Relaxed structures from a DFT study of CH3C(O)CHC(CH2)O adsorbed on Mo(111)

They can include metastable forms and reference structures, such as a clean host or a free molecule. Learned potentials proposed many of the starting structures, and made any amorphous part.

A slab (C5H6Mo84O2), relaxed in rev-vdW-DF2 with the first 42 atoms held:
97
Lattice="11.7814 0 0 -5.8907 10.203 0 0 0 27.5" pbc="T T F"
Mo 9.257 0.486 6
Mo 1.683 1.943 6
Mo 5.891 3.401 6
Mo -1.683 4.859 6
Mo 2.525 6.316 6
Mo 6.732 7.774 6
Mo -0.841 9.231 6
Mo 6.732 0.972 6.909
Mo -0.841 2.429 6.909
Mo 3.366 3.887 6.909
Mo 7.574 5.344 6.909
Mo 0 6.802 6.909
Mo 4.208 8.26 6.909
Mo -3.366 9.717 6.909
Mo 0 0 7.818
Mo 4.208 1.458 7.818
Mo 8.415 2.915 7.818
Mo 0.842 4.373 7.818
Mo 5.049 5.83 7.818
Mo -2.525 7.288 7.818
Mo 1.683 8.745 7.818
Mo 9.257 0.486 8.727
Mo 1.683 1.943 8.727
Mo 5.891 3.401 8.727
Mo -1.683 4.859 8.727
Mo 2.525 6.316 8.727
Mo 6.732 7.774 8.727
Mo -0.841 9.231 8.727
Mo 6.732 0.972 9.636
Mo -0.841 2.429 9.636
Mo 3.366 3.887 9.636
Mo 7.574 5.344 9.636
Mo 0 6.802 9.636
Mo 4.208 8.26 9.636
Mo -3.366 9.717 9.636
Mo 0 0 10.545
Mo 4.208 1.458 10.545
Mo 8.415 2.915 10.545
Mo 0.842 4.373 10.545
Mo 5.049 5.83 10.545
Mo -2.525 7.288 10.545
Mo 1.683 8.745 10.545
Mo 9.252 0.484 11.47
Mo 1.688 1.949 11.464
Mo 5.893 3.4 11.462
Mo -1.683 4.857 11.468
Mo 2.527 6.319 11.471
Mo 6.729 7.771 11.458
Mo -0.838 9.231 11.469
Mo 6.738 0.961 12.383
Mo -0.843 2.427 12.392
Mo 3.369 3.895 12.403
Mo 7.581 5.338 12.355
Mo -0.005 6.803 12.405
Mo 4.192 8.259 12.385
Mo -3.369 9.716 12.384
Mo 4.191 1.453 13.299
Mo 8.413 2.929 13.305
Mo 0.841 4.377 13.306
Mo 5.058 5.838 13.304
Mo -2.539 7.278 13.297
Mo 1.7 8.739 13.314
Mo 5.875 10.201 13.259
Mo 6.712 7.784 14.141
Mo 5.871 3.391 14.206
Mo 9.288 0.483 14.278
Mo 1.666 1.943 14.257
Mo -1.697 4.888 14.259
Mo 2.544 6.322 14.271
Mo -0.848 9.215 14.265
Mo 6.73 0.971 15.004
Mo -0.851 2.447 15.03
Mo 3.399 3.907 15.035
Mo -0.018 6.805 15.039
Mo -3.381 9.712 15.028
Mo 7.573 5.336 15.061
Mo 4.209 8.231 15.125
Mo 4.216 1.449 15.74
Mo 0.839 4.378 15.742
Mo 0.026 0.109 15.809
Mo 8.409 2.844 15.759
Mo 5.103 5.819 15.831
Mo -2.644 7.354 15.838
Mo 1.617 8.759 15.764
O 6.824 5.329 17.058
O 5.039 7.54 17.08
C 7.753 6.263 17.48
C 6.106 8.25 17.515
C -4.363 7.642 17.646
C 5.853 9.575 17.944
H -2.604 4.714 17.99
H 4.82 9.809 18.226
H -3.693 8.208 18.3
C -2.964 5.677 18.384
H -2.088 6.342 18.477
H -5.146 10.091 18.509
H 8.406 5.521 19.398

A slab (C5H6Mo84O2), relaxed in rev-vdW-DF2 with the first 42 atoms held:
97
Lattice="11.7814 0 0 -5.8907 10.203 0 0 0 27.5" pbc="T T F"
Mo 9.257 0.486 6
Mo 1.683 1.943 6
Mo 5.891 3.401 6
Mo -1.683 4.859 6
Mo 2.525 6.316 6
Mo 6.732 7.774 6
Mo -0.841 9.231 6
Mo 6.732 0.972 6.909
Mo -0.841 2.429 6.909
Mo 3.366 3.887 6.909
Mo 7.574 5.344 6.909
Mo 0 6.802 6.909
Mo 4.208 8.26 6.909
Mo -3.366 9.717 6.909
Mo 0 0 7.818
Mo 4.208 1.458 7.818
Mo 8.415 2.915 7.818
Mo 0.842 4.373 7.818
Mo 5.049 5.83 7.818
Mo -2.525 7.288 7.818
Mo 1.683 8.745 7.818
Mo 9.257 0.486 8.727
Mo 1.683 1.943 8.727
Mo 5.891 3.401 8.727
Mo -1.683 4.859 8.727
Mo 2.525 6.316 8.727
Mo 6.732 7.774 8.727
Mo -0.841 9.231 8.727
Mo 6.732 0.972 9.636
Mo -0.841 2.429 9.636
Mo 3.366 3.887 9.636
Mo 7.574 5.344 9.636
Mo 0 6.802 9.636
Mo 4.208 8.26 9.636
Mo -3.366 9.717 9.636
Mo 0 0 10.545
Mo 4.208 1.458 10.545
Mo 8.415 2.915 10.545
Mo 0.842 4.373 10.545
Mo 5.049 5.83 10.545
Mo -2.525 7.288 10.545
Mo 1.683 8.745 10.545
Mo 9.252 0.48 11.472
Mo 1.688 1.948 11.47
Mo 5.895 3.398 11.468
Mo -1.679 4.855 11.471
Mo 2.513 6.322 11.472
Mo 6.73 7.774 11.457
Mo -0.837 9.233 11.468
Mo 4.204 8.256 12.343
Mo 6.734 0.957 12.404
Mo -0.842 2.422 12.405
Mo 3.372 3.888 12.402
Mo 7.574 5.336 12.382
Mo 0.001 6.805 12.409
Mo -3.367 9.717 12.381
Mo 4.203 1.459 13.297
Mo 8.416 2.915 13.303
Mo 0.834 4.378 13.312
Mo 5.04 5.846 13.255
Mo -2.528 7.281 13.263
Mo 1.691 8.728 13.324
Mo 5.871 10.184 13.268
Mo 2.556 6.306 14.248
Mo 6.733 7.75 14.152
Mo 9.27 0.478 14.252
Mo 1.653 1.944 14.255
Mo 5.866 3.417 14.265
Mo -1.685 4.901 14.273
Mo -0.851 9.193 14.262
Mo 6.731 0.944 15.026
Mo -0.846 2.407 15.035
Mo 3.381 3.903 15.036
Mo 7.562 5.348 15.004
Mo -3.388 9.71 14.988
Mo -0.026 6.817 15.065
Mo 4.192 8.253 15.099
Mo 4.206 1.46 15.732
Mo 8.409 2.902 15.734
Mo 0.837 4.369 15.743
Mo 1.678 8.735 15.813
Mo -5.813 10.168 15.804
Mo 5.117 5.827 15.863
Mo -2.692 7.329 15.876
C 3.549 8.378 17.352
C 4.945 7.95 17.496
O -3.688 7.761 17.589
O 5.194 6.643 17.671
H 3.364 9.392 17.746
H 2.856 7.615 17.754
C 5.971 8.952 17.814
C -4.401 8.816 17.926
H -2.644 10.005 18.309
H 5.574 9.828 18.351
C -3.648 9.852 18.73
H 1.714 0.611 18.78
H -3.521 9.467 19.758

A slab (C5H6Mo84O2), relaxed in rev-vdW-DF2 with the first 42 atoms held:
97
Lattice="11.7814 0 0 -5.8907 10.203 0 0 0 27.5" pbc="T T F"
Mo 9.257 0.486 6
Mo 1.683 1.943 6
Mo 5.891 3.401 6
Mo -1.683 4.859 6
Mo 2.525 6.316 6
Mo 6.732 7.774 6
Mo -0.841 9.231 6
Mo 6.732 0.972 6.909
Mo -0.841 2.429 6.909
Mo 3.366 3.887 6.909
Mo 7.574 5.344 6.909
Mo 0 6.802 6.909
Mo 4.208 8.26 6.909
Mo -3.366 9.717 6.909
Mo 0 0 7.818
Mo 4.208 1.458 7.818
Mo 8.415 2.915 7.818
Mo 0.842 4.373 7.818
Mo 5.049 5.83 7.818
Mo -2.525 7.288 7.818
Mo 1.683 8.745 7.818
Mo 9.257 0.486 8.727
Mo 1.683 1.943 8.727
Mo 5.891 3.401 8.727
Mo -1.683 4.859 8.727
Mo 2.525 6.316 8.727
Mo 6.732 7.774 8.727
Mo -0.841 9.231 8.727
Mo 6.732 0.972 9.636
Mo -0.841 2.429 9.636
Mo 3.366 3.887 9.636
Mo 7.574 5.344 9.636
Mo 0 6.802 9.636
Mo 4.208 8.26 9.636
Mo -3.366 9.717 9.636
Mo 0 0 10.545
Mo 4.208 1.458 10.545
Mo 8.415 2.915 10.545
Mo 0.842 4.373 10.545
Mo 5.049 5.83 10.545
Mo -2.525 7.288 10.545
Mo 1.683 8.745 10.545
Mo 9.259 0.483 11.471
Mo 1.678 1.942 11.469
Mo 5.896 3.406 11.464
Mo -1.682 4.857 11.462
Mo 2.524 6.315 11.47
Mo 6.735 7.777 11.47
Mo -0.844 9.229 11.46
Mo 6.728 0.97 12.385
Mo -0.839 2.418 12.383
Mo 3.365 3.885 12.39
Mo 7.578 5.353 12.404
Mo 0.006 6.795 12.351
Mo 4.203 8.258 12.402
Mo -3.381 9.718 12.382
Mo 4.192 1.455 13.264
Mo 8.395 2.908 13.301
Mo 0.839 4.383 13.303
Mo 5.051 5.834 13.305
Mo -2.516 7.299 13.306
Mo 1.668 8.732 13.3
Mo -5.876 10.195 13.315
Mo -0.852 9.242 14.143
Mo -1.706 4.845 14.213
Mo 9.24 0.461 14.261
Mo 1.71 1.939 14.274
Mo 5.87 3.406 14.257
Mo 2.509 6.352 14.255
Mo 6.758 7.777 14.265
Mo 6.714 0.965 15.035
Mo -0.849 2.423 15.002
Mo 3.354 3.909 15.026
Mo 7.609 5.368 15.039
Mo -0.012 6.778 15.048
Mo 4.204 8.261 15.039
Mo -3.368 9.691 15.119
Mo 8.418 2.905 15.741
Mo 5.052 5.835 15.742
Mo 11.712 0.017 15.766
Mo 4.218 1.576 15.812
Mo 0.833 4.303 15.755
Mo -2.459 7.29 15.835
Mo 1.589 8.811 15.867
O -0.704 6.874 17.078
O -2.607 9.014 17.087
C 0.164 7.868 17.464
C -1.567 9.774 17.512
H 2.399 7.72 17.567
C -0.228 9.221 17.637
C 4.032 0.88 17.956
C 1.446 7.424 18.125
H 2.988 1.107 18.197
H 1.498 6.327 18.158
H 0.434 9.83 18.26
H 4.793 1.411 18.537
H 1.563 7.849 19.134

A slab (C5H6Mo84O2), relaxed in rev-vdW-DF2 with the first 42 atoms held:
97
Lattice="11.7814 0 0 -5.8907 10.203 0 0 0 27.5" pbc="T T F"
Mo 9.257 0.486 6
Mo 1.683 1.943 6
Mo 5.891 3.401 6
Mo -1.683 4.859 6
Mo 2.525 6.316 6
Mo 6.732 7.774 6
Mo -0.841 9.231 6
Mo 6.732 0.972 6.909
Mo -0.841 2.429 6.909
Mo 3.366 3.887 6.909
Mo 7.574 5.344 6.909
Mo 0 6.802 6.909
Mo 4.208 8.26 6.909
Mo -3.366 9.717 6.909
Mo 0 0 7.818
Mo 4.208 1.458 7.818
Mo 8.415 2.915 7.818
Mo 0.842 4.373 7.818
Mo 5.049 5.83 7.818
Mo -2.525 7.288 7.818
Mo 1.683 8.745 7.818
Mo 9.257 0.486 8.727
Mo 1.683 1.943 8.727
Mo 5.891 3.401 8.727
Mo -1.683 4.859 8.727
Mo 2.525 6.316 8.727
Mo 6.732 7.774 8.727
Mo -0.841 9.231 8.727
Mo 6.732 0.972 9.636
Mo -0.841 2.429 9.636
Mo 3.366 3.887 9.636
Mo 7.574 5.344 9.636
Mo 0 6.802 9.636
Mo 4.208 8.26 9.636
Mo -3.366 9.717 9.636
Mo 0 0 10.545
Mo 4.208 1.458 10.545
Mo 8.415 2.915 10.545
Mo 0.842 4.373 10.545
Mo 5.049 5.83 10.545
Mo -2.525 7.288 10.545
Mo 1.683 8.745 10.545
Mo 9.255 0.48 11.471
Mo 1.686 1.945 11.468
Mo 5.886 3.406 11.469
Mo -1.677 4.864 11.462
Mo 2.522 6.316 11.472
Mo 6.722 7.768 11.464
Mo -0.832 9.235 11.471
Mo 7.575 5.345 12.34
Mo 6.738 0.97 12.402
Mo -0.839 2.425 12.379
Mo 3.37 3.888 12.407
Mo 0 6.813 12.392
Mo 4.199 8.242 12.394
Mo -3.364 9.709 12.387
Mo 4.211 1.46 13.309
Mo 8.408 2.935 13.265
Mo 0.838 4.382 13.304
Mo 5.058 5.815 13.322
Mo -2.53 7.282 13.264
Mo 1.663 8.726 13.323
Mo 5.884 10.196 13.293
Mo 1.691 1.953 14.247
Mo 5.92 3.392 14.245
Mo -1.689 4.864 14.159
Mo 6.733 7.768 14.224
Mo -0.87 9.213 14.247
Mo 9.223 0.495 14.259
Mo 2.504 6.287 14.263
Mo 6.743 0.987 15.041
Mo -0.845 2.424 14.993
Mo 3.364 3.885 15.05
Mo 4.199 8.228 15.025
Mo -3.377 9.71 15.021
Mo 7.551 5.367 15.089
Mo -0.046 6.781 15.133
Mo 4.204 1.455 15.746
Mo 5.88 10.176 15.728
Mo 8.518 2.943 15.84
Mo 0.777 4.323 15.804
Mo 5.066 5.831 15.809
Mo -2.559 7.32 15.816
Mo 1.715 8.788 15.768
O -0.085 5.639 17.146
C 7.007 5.506 17.376
C 8.451 5.234 17.488
O 8.824 3.951 17.553
C -0.993 6.535 17.607
H 6.409 4.688 17.814
C -2.41 6.322 17.809
H 6.729 6.504 17.756
H 0.604 7.933 18.043
H -2.864 7.114 18.423
C -0.357 7.6 18.48
H -1.002 8.48 18.601
H -0.131 7.177 19.475

A slab (C5H6Mo84O2), relaxed in rev-vdW-DF2 with the first 42 atoms held:
97
Lattice="11.7814 0 0 -5.8907 10.203 0 0 0 27.5" pbc="T T F"
Mo 9.257 0.486 6
Mo 1.683 1.943 6
Mo 5.891 3.401 6
Mo -1.683 4.859 6
Mo 2.525 6.316 6
Mo 6.732 7.774 6
Mo -0.841 9.231 6
Mo 6.732 0.972 6.909
Mo -0.841 2.429 6.909
Mo 3.366 3.887 6.909
Mo 7.574 5.344 6.909
Mo 0 6.802 6.909
Mo 4.208 8.26 6.909
Mo -3.366 9.717 6.909
Mo 0 0 7.818
Mo 4.208 1.458 7.818
Mo 8.415 2.915 7.818
Mo 0.842 4.373 7.818
Mo 5.049 5.83 7.818
Mo -2.525 7.288 7.818
Mo 1.683 8.745 7.818
Mo 9.257 0.486 8.727
Mo 1.683 1.943 8.727
Mo 5.891 3.401 8.727
Mo -1.683 4.859 8.727
Mo 2.525 6.316 8.727
Mo 6.732 7.774 8.727
Mo -0.841 9.231 8.727
Mo 6.732 0.972 9.636
Mo -0.841 2.429 9.636
Mo 3.366 3.887 9.636
Mo 7.574 5.344 9.636
Mo 0 6.802 9.636
Mo 4.208 8.26 9.636
Mo -3.366 9.717 9.636
Mo 0 0 10.545
Mo 4.208 1.458 10.545
Mo 8.415 2.915 10.545
Mo 0.842 4.373 10.545
Mo 5.049 5.83 10.545
Mo -2.525 7.288 10.545
Mo 1.683 8.745 10.545
Mo 9.252 0.49 11.472
Mo 1.684 1.946 11.472
Mo 5.894 3.395 11.465
Mo -1.683 4.852 11.462
Mo 2.519 6.317 11.469
Mo 6.734 7.774 11.457
Mo -0.838 9.236 11.466
Mo 7.568 5.342 12.341
Mo 6.741 0.977 12.408
Mo -0.849 2.419 12.408
Mo 3.365 3.884 12.401
Mo -0.003 6.803 12.398
Mo 4.206 8.255 12.388
Mo -3.369 9.712 12.385
Mo 11.775 0.001 13.269
Mo 4.202 1.453 13.305
Mo 8.41 2.938 13.313
Mo 0.831 4.358 13.303
Mo 5.054 5.821 13.259
Mo -2.535 7.273 13.268
Mo 1.684 8.746 13.298
Mo 5.871 3.42 14.245
Mo -1.698 4.883 14.221
Mo 6.731 7.755 14.177
Mo 9.271 0.509 14.284
Mo 1.648 1.911 14.273
Mo 2.535 6.298 14.265
Mo -0.849 9.218 14.257
Mo 6.753 0.995 15.03
Mo 3.369 3.881 15.027
Mo 7.558 5.352 15.039
Mo -0.025 6.796 15.023
Mo 4.22 8.251 15.005
Mo -3.378 9.704 15.017
Mo -0.874 2.419 15.06
Mo 4.208 1.445 15.741
Mo 0.836 4.363 15.736
Mo 1.659 8.746 15.732
Mo 8.41 2.977 15.822
Mo 5.016 5.869 15.825
Mo -2.554 7.366 15.832
Mo 5.899 10.067 15.844
O 7.84 4.756 17.073
O 5.731 6.638 17.532
C -3.217 5.765 17.63
C 6.666 7.544 17.706
H -1.432 4.582 17.819
C -3.739 7.087 17.831
C 6.278 8.923 17.827
H 5.277 9.041 18.271
H -4.742 9.577 18.282
C -2.013 5.312 18.407
H -3.1 7.741 18.439
H -1.358 6.148 18.689
H -2.356 4.809 19.331
